Relaxed structures: C2/m CoGe(100) on Fm-3m TiN(100)

3 cells of CoGe(100) on 6 of TiN(100), with [011] along [011]; the film is strained by +3.7% and −4.1% in the plane and +0.7% along its normal. The learned potential PET-MAD placed the film on the substrate, for up to three pairs of terminations. DFT then relaxed up to 6 Å on each side of the interface, with the rest of the substrate held and the rest of the film rigid, and the same atoms of each slab alone.

The interface (36 Co, 36 Ge, 36 N and 36 Ti atoms), relaxed in r2SCAN+rVV10:
144
Lattice="5.9858 0 0 0 8.9787 0 0 0 43.2" pbc="T T F"
N 0.001 0 7.383
N 2.994 0 7.383
N 0.001 2.993 7.383
N 2.994 2.993 7.383
N 0.001 5.985 7.383
N 2.994 5.985 7.383
Ti 1.496 1.494 7.566
Ti 4.489 1.494 7.566
Ti 1.496 4.487 7.566
Ti 4.489 4.487 7.566
Ti 1.496 7.48 7.566
Ti 4.489 7.48 7.566
N 1.496 1.495 9.546
N 4.489 1.495 9.546
N 1.496 4.488 9.546
N 4.489 4.488 9.546
N 1.496 7.481 9.546
N 4.489 7.481 9.546
Ti 2.991 2.991 9.567
Ti 5.984 2.991 9.567
Ti 2.991 5.984 9.567
Ti 5.984 5.984 9.567
Ti 2.991 8.977 9.567
Ti 5.984 8.977 9.567
Ti 1.494 1.496 11.647
Ti 4.487 1.496 11.647
Ti 1.494 4.489 11.647
Ti 4.487 4.489 11.647
Ti 1.494 7.482 11.647
Ti 4.487 7.482 11.647
N -0.001 2.992 11.676
N 2.992 2.992 11.676
N -0.001 5.984 11.676
N 2.992 5.984 11.676
N -0.001 8.977 11.676
N 2.992 8.977 11.676
Ti 2.975 -0.001 13.777
Ti 5.973 0.004 13.779
N 1.481 1.498 13.785
N 4.476 1.501 13.753
Ti 2.978 2.992 13.765
Ti 5.971 2.995 13.768
N 1.485 4.49 13.782
N 4.473 4.491 13.754
Ti 2.973 5.991 13.771
Ti 5.977 5.987 13.78
N 1.483 7.485 13.751
N 4.475 7.483 13.777
N 2.961 0.009 15.901
N 5.959 0.008 15.935
Ti 1.473 1.515 15.914
Ti 4.463 1.5 15.859
N 2.964 2.996 15.943
N 5.957 2.995 15.895
Ti 1.48 4.488 15.908
Ti 4.453 4.484 15.86
N 2.962 5.99 15.923
N 5.957 5.991 15.893
Ti 1.466 7.494 15.857
Ti 4.459 7.489 15.884
N 4.432 1.47 17.912
N 4.434 4.534 17.921
Ti 5.919 5.987 17.937
N 1.466 7.508 17.923
Ti 2.971 0.017 17.963
Ti 5.96 0.01 18.033
N 1.448 1.522 18.014
Ti 5.914 3.007 17.992
N 1.461 4.491 17.955
Ti 2.969 5.98 18.048
N 4.457 7.485 17.967
Ti 3.014 2.99 18.12
Co 1.375 4.622 19.803
Co 4.437 7.484 19.83
Co 1.181 1.746 19.887
Ge 4.934 2.922 20.38
Ge 0.528 6.594 20.443
Ge 2.702 8.89 20.573
Ge 3.108 5.937 21.113
Co 5.227 4.985 21.52
Co 3.066 2.055 21.61
Co 0.771 8.425 21.613
Ge 4.921 0.668 21.724
Ge 1.139 3.488 21.761
Ge 3.992 3.636 23.046
Ge 5.902 6.703 23.056
Ge 1.947 0.677 23.174
Co 3.825 5.906 23.477
Co 1.957 2.95 23.815
Co 3.935 1.447 23.9
Co 5.929 4.457 23.872
Co 1.874 7.433 23.866
Co 5.882 8.962 23.852
Ge 1.98 5.174 24.618
Ge 3.936 8.092 24.576
Ge 5.955 2.187 24.653
Ge 2.951 2.17 25.915
Ge 4.946 5.163 25.915
Ge 0.955 8.156 25.915
Co 4.945 0.662 26.089
Co 0.954 3.655 26.089
Co 2.949 6.647 26.089
Co 1.197 1.232 27.304
Co 3.192 4.225 27.304
Co 5.188 7.218 27.304
Ge 5.187 2.715 27.481
Ge 1.196 5.708 27.481
Ge 3.192 8.701 27.481
Ge 2.166 2.753 28.758
Ge 4.161 5.746 28.758
Ge 0.17 8.739 28.758
Co 2.181 0.496 29.566
Co 0.185 1.99 29.567
Co 4.176 3.489 29.566
Co 2.18 4.983 29.567
Co 0.185 6.482 29.566
Co 4.176 7.976 29.567
Ge 4.19 1.227 30.374
Ge 0.199 4.22 30.374
Ge 2.195 7.213 30.374
Ge 1.158 1.254 31.645
Ge 3.153 4.247 31.645
Ge 5.149 7.24 31.645
Co 5.144 2.743 31.827
Co 1.154 5.736 31.827
Co 3.149 8.729 31.827
Co 5.376 0.324 32.99
Co 1.385 3.317 32.99
Co 3.381 6.31 32.99
Ge 3.39 1.804 33.185
Ge 5.385 4.796 33.185
Ge 1.395 7.789 33.185
Ge 0.352 1.835 34.521
Ge 2.347 4.828 34.521
Ge 4.343 7.821 34.521
Co 2.391 2.551 35.189
Co 4.386 5.543 35.189
Co 0.396 8.536 35.189
Co 4.353 1.074 35.267
Co 0.363 4.067 35.267
Co 2.358 7.059 35.267
Ge 2.352 0.332 35.916
Ge 4.348 3.324 35.916
Ge 0.357 6.317 35.916

The strained slab of C2/m CoGe(100) alone (36 Co and 36 Ge atoms), relaxed in r2SCAN+rVV10:
72
Lattice="5.9858 0 0 0 8.9787 0 0 0 28.8" pbc="T T F"
Ge 2.539 0.113 6.569
Ge 4.535 3.106 6.569
Ge 0.544 6.099 6.569
Co 0.514 1.648 6.907
Co 2.509 4.641 6.907
Co 4.504 7.633 6.907
Co 2.708 2.232 7.831
Co 4.703 5.224 7.831
Co 0.712 8.217 7.831
Ge 4.691 0.737 8.02
Ge 0.701 3.73 8.02
Ge 2.696 6.723 8.02
Ge 1.652 0.768 9.293
Ge 3.647 3.761 9.293
Ge 5.643 6.754 9.293
Co 5.652 0.009 10.102
Co 3.653 1.508 10.118
Co 1.662 3.001 10.102
Co 5.649 4.501 10.118
Co 3.657 5.994 10.102
Co 1.658 7.494 10.118
Ge 5.665 2.239 10.928
Ge 1.675 5.232 10.928
Ge 3.67 8.225 10.928
Ge 2.651 2.255 12.202
Ge 4.647 5.248 12.202
Ge 0.656 8.241 12.202
Co 4.646 0.746 12.377
Co 0.655 3.739 12.377
Co 2.65 6.732 12.377
Co 0.898 1.317 13.592
Co 2.893 4.31 13.592
Co 4.889 7.303 13.592
Ge 4.888 2.8 13.768
Ge 0.897 5.792 13.768
Ge 2.892 8.785 13.768
Ge 1.866 2.838 15.046
Ge 3.862 5.83 15.046
Ge 5.857 8.823 15.046
Co 1.881 0.581 15.853
Co 5.872 2.075 15.855
Co 3.877 3.574 15.853
Co 1.881 5.068 15.855
Co 5.872 6.566 15.853
Co 3.876 8.06 15.855
Ge 3.891 1.312 16.661
Ge 5.886 4.305 16.661
Ge 1.895 7.298 16.661
Ge 0.859 1.339 17.933
Ge 2.854 4.332 17.933
Ge 4.849 7.325 17.933
Co 4.845 2.828 18.115
Co 0.854 5.821 18.115
Co 2.85 8.813 18.115
Co 5.077 0.408 19.277
Co 1.086 3.401 19.277
Co 3.082 6.394 19.277
Ge 3.091 1.888 19.473
Ge 5.086 4.881 19.473
Ge 1.095 7.874 19.473
Ge 0.053 1.919 20.808
Ge 2.048 4.912 20.808
Ge 4.043 7.905 20.808
Co 2.092 2.635 21.476
Co 4.087 5.628 21.476
Co 0.097 8.621 21.476
Co 4.054 1.158 21.554
Co 0.063 4.151 21.554
Co 2.059 7.144 21.554
Ge 2.053 0.416 22.203
Ge 4.048 3.409 22.203
Ge 0.058 6.402 22.203

The interface (36 Co, 36 Ge, 36 N and 36 Ti atoms), relaxed in r2SCAN+rVV10:
144
Lattice="5.9858 0 0 0 8.9787 0 0 0 43.2" pbc="T T F"
N 0.001 0 7.449
N 2.994 0 7.449
N 0.001 2.993 7.449
N 2.994 2.993 7.449
N 0.001 5.985 7.449
N 2.994 5.985 7.449
Ti 1.496 1.494 7.631
Ti 4.489 1.494 7.631
Ti 1.496 4.487 7.631
Ti 4.489 4.487 7.631
Ti 1.496 7.48 7.631
Ti 4.489 7.48 7.631
N 1.496 1.495 9.612
N 4.489 1.495 9.612
Ti 2.991 2.991 9.632
Ti 5.984 2.991 9.632
N 1.496 4.488 9.612
N 4.489 4.488 9.612
Ti 2.991 5.984 9.632
Ti 5.984 5.984 9.632
N 1.496 7.481 9.612
N 4.489 7.481 9.612
Ti 2.991 8.977 9.632
Ti 5.984 8.977 9.632
Ti 1.494 1.496 11.712
Ti 4.487 1.496 11.712
N -0.001 2.992 11.742
N 2.992 2.992 11.742
Ti 1.494 4.489 11.712
Ti 4.487 4.489 11.712
N -0.001 5.984 11.742
N 2.992 5.984 11.742
Ti 1.494 7.482 11.712
Ti 4.487 7.482 11.712
N -0.001 8.977 11.742
N 2.992 8.977 11.742
N 1.493 1.496 13.816
N 4.486 1.497 13.842
Ti 2.984 2.993 13.838
N 1.497 4.489 13.821
N 4.487 4.487 13.818
N 1.495 7.48 13.848
N 4.491 7.486 13.823
Ti 0 8.973 13.838
Ti 0.001 2.991 13.855
Ti 0.002 5.986 13.855
Ti 2.997 5.987 13.852
Ti 2.988 8.978 13.86
Ti 1.471 1.504 15.928
Ti 1.518 4.494 15.931
Ti 4.497 4.48 15.928
Ti 4.514 7.484 15.931
N 2.982 -0.001 15.967
N 5.98 0 15.993
Ti 4.473 1.491 15.95
N 2.987 2.988 15.986
N 5.983 2.995 15.961
N 0.01 5.982 16.015
N 3.006 5.989 15.951
Ti 1.478 7.483 15.964
Ti 2.897 0.037 18
N 1.46 1.478 18.001
N 4.442 1.499 18.046
Ti 5.944 3.021 18.015
N 1.521 4.493 17.996
N 4.505 4.459 18.013
Ti 3.091 5.973 17.997
N 4.524 7.481 18.014
Ti 0.029 5.938 18.127
N 1.507 7.481 18.104
Ti 5.963 0.028 18.191
Ti 2.986 2.975 18.177
Co 4.167 1.264 19.924
Co 1.941 7.236 19.983
Ge 1.998 4.873 20.109
Ge 4.205 7.744 20.097
Ge 0.305 1.91 20.479
Co 0.091 8.696 20.847
Co 2.346 2.801 20.876
Co 0.092 4.116 20.894
Co 3.998 5.575 20.857
Ge 2.301 0.426 21.205
Ge 0.176 6.413 21.468
Ge 4.296 3.185 21.905
Ge 5.17 0.32 22.885
Ge 1.257 3.4 22.939
Ge 3.19 6.367 22.89
Co 1.318 7.922 22.889
Co 3.107 1.601 23.074
Co 5.2 4.979 23.071
Co 5.348 2.474 24.189
Co 1.451 5.426 24.266
Co 3.467 8.367 24.264
Ge 1.387 0.87 24.439
Ge 5.469 6.926 24.422
Ge 3.482 4.033 24.476
Ge 4.397 0.948 25.709
Ge 0.407 3.941 25.709
Ge 2.402 6.934 25.709
Co 2.417 0.185 26.517
Co 0.422 1.684 26.516
Co 4.412 3.178 26.517
Co 2.417 4.677 26.516
Co 0.421 6.171 26.517
Co 4.412 7.67 26.516
Ge 2.431 2.416 27.324
Ge 4.426 5.409 27.324
Ge 0.436 8.401 27.324
Ge 5.391 2.453 28.603
Ge 1.401 5.446 28.603
Ge 3.396 8.439 28.603
Co 1.4 0.945 28.778
Co 3.395 3.938 28.778
Co 5.39 6.931 28.778
Co 3.638 1.515 29.993
Co 5.633 4.508 29.993
Co 1.643 7.501 29.993
Ge 5.632 0.005 30.169
Ge 1.642 2.998 30.169
Ge 3.637 5.991 30.169
Ge 2.616 0.027 31.451
Ge 4.612 3.02 31.451
Ge 0.621 6.013 31.451
Co 4.627 0.76 32.24
Co 0.636 3.753 32.24
Co 2.632 6.746 32.24
Co 2.631 2.256 32.255
Co 4.626 5.248 32.255
Co 0.635 8.241 32.255
Ge 0.645 1.495 33.047
Ge 2.641 4.488 33.047
Ge 4.636 7.481 33.047
Ge 3.588 1.521 34.335
Ge 5.583 4.513 34.335
Ge 1.592 7.506 34.335
Co 5.588 0.027 34.528
Co 1.598 3.02 34.528
Co 3.593 6.013 34.528
Co 1.841 0.563 35.534
Co 3.837 3.556 35.534
Co 5.832 6.549 35.534
Ge 5.777 2.119 35.773
Ge 1.787 5.112 35.773
Ge 3.782 8.105 35.773

The strained slab of C2/m CoGe(100) alone (36 Co and 36 Ge atoms), relaxed in r2SCAN+rVV10:
72
Lattice="5.9858 0 0 0 8.9787 0 0 0 28.8" pbc="T T F"
Ge 0.189 1.881 6.511
Ge 2.187 4.872 6.516
Ge 4.182 7.867 6.515
Co 4.197 1.128 7.214
Co 0.207 4.123 7.217
Co 2.203 7.114 7.215
Co 2.115 2.674 7.286
Co 4.112 5.669 7.284
Co 0.121 8.662 7.287
Ge 2.176 0.389 7.886
Ge 4.17 3.382 7.883
Ge 0.181 6.376 7.889
Ge 5.145 0.406 9.321
Ge 1.152 3.397 9.321
Ge 3.15 6.391 9.32
Co 3.162 1.884 9.41
Co 5.156 4.875 9.409
Co 1.168 7.87 9.409
Co 5.399 2.448 10.699
Co 1.409 5.441 10.701
Co 3.404 8.434 10.701
Ge 1.429 0.941 10.838
Ge 3.431 3.935 10.839
Ge 5.425 6.928 10.838
Ge 4.385 0.958 12.144
Ge 0.394 3.95 12.144
Ge 2.39 6.943 12.144
Co 2.404 0.195 12.952
Co 0.409 1.694 12.951
Co 4.4 3.188 12.952
Co 2.405 4.686 12.951
Co 0.409 6.181 12.952
Co 4.4 7.679 12.951
Ge 2.419 2.425 13.759
Ge 4.414 5.418 13.759
Ge 0.423 8.411 13.759
Ge 5.379 2.463 15.038
Ge 1.388 5.455 15.038
Ge 3.384 8.448 15.038
Co 1.387 0.954 15.213
Co 3.383 3.947 15.213
Co 5.378 6.94 15.213
Co 3.626 1.525 16.428
Co 5.621 4.518 16.428
Co 1.63 7.511 16.428
Ge 5.62 0.014 16.604
Ge 1.629 3.007 16.604
Ge 3.625 6 16.604
Ge 2.604 0.036 17.886
Ge 4.599 3.029 17.886
Ge 0.609 6.022 17.886
Co 4.615 0.769 18.674
Co 2.618 2.265 18.69
Co 0.624 3.762 18.674
Co 4.614 5.258 18.69
Co 2.619 6.755 18.674
Co 0.623 8.251 18.69
Ge 0.633 1.504 19.482
Ge 2.628 4.497 19.482
Ge 4.623 7.49 19.482
Ge 3.575 1.53 20.77
Ge 5.571 4.523 20.77
Ge 1.58 7.516 20.77
Co 5.576 0.037 20.962
Co 1.585 3.03 20.962
Co 3.581 6.022 20.962
Co 1.829 0.572 21.969
Co 3.824 3.565 21.969
Co 5.82 6.558 21.969
Ge 5.765 2.128 22.208
Ge 1.775 5.121 22.208
Ge 3.77 8.114 22.208
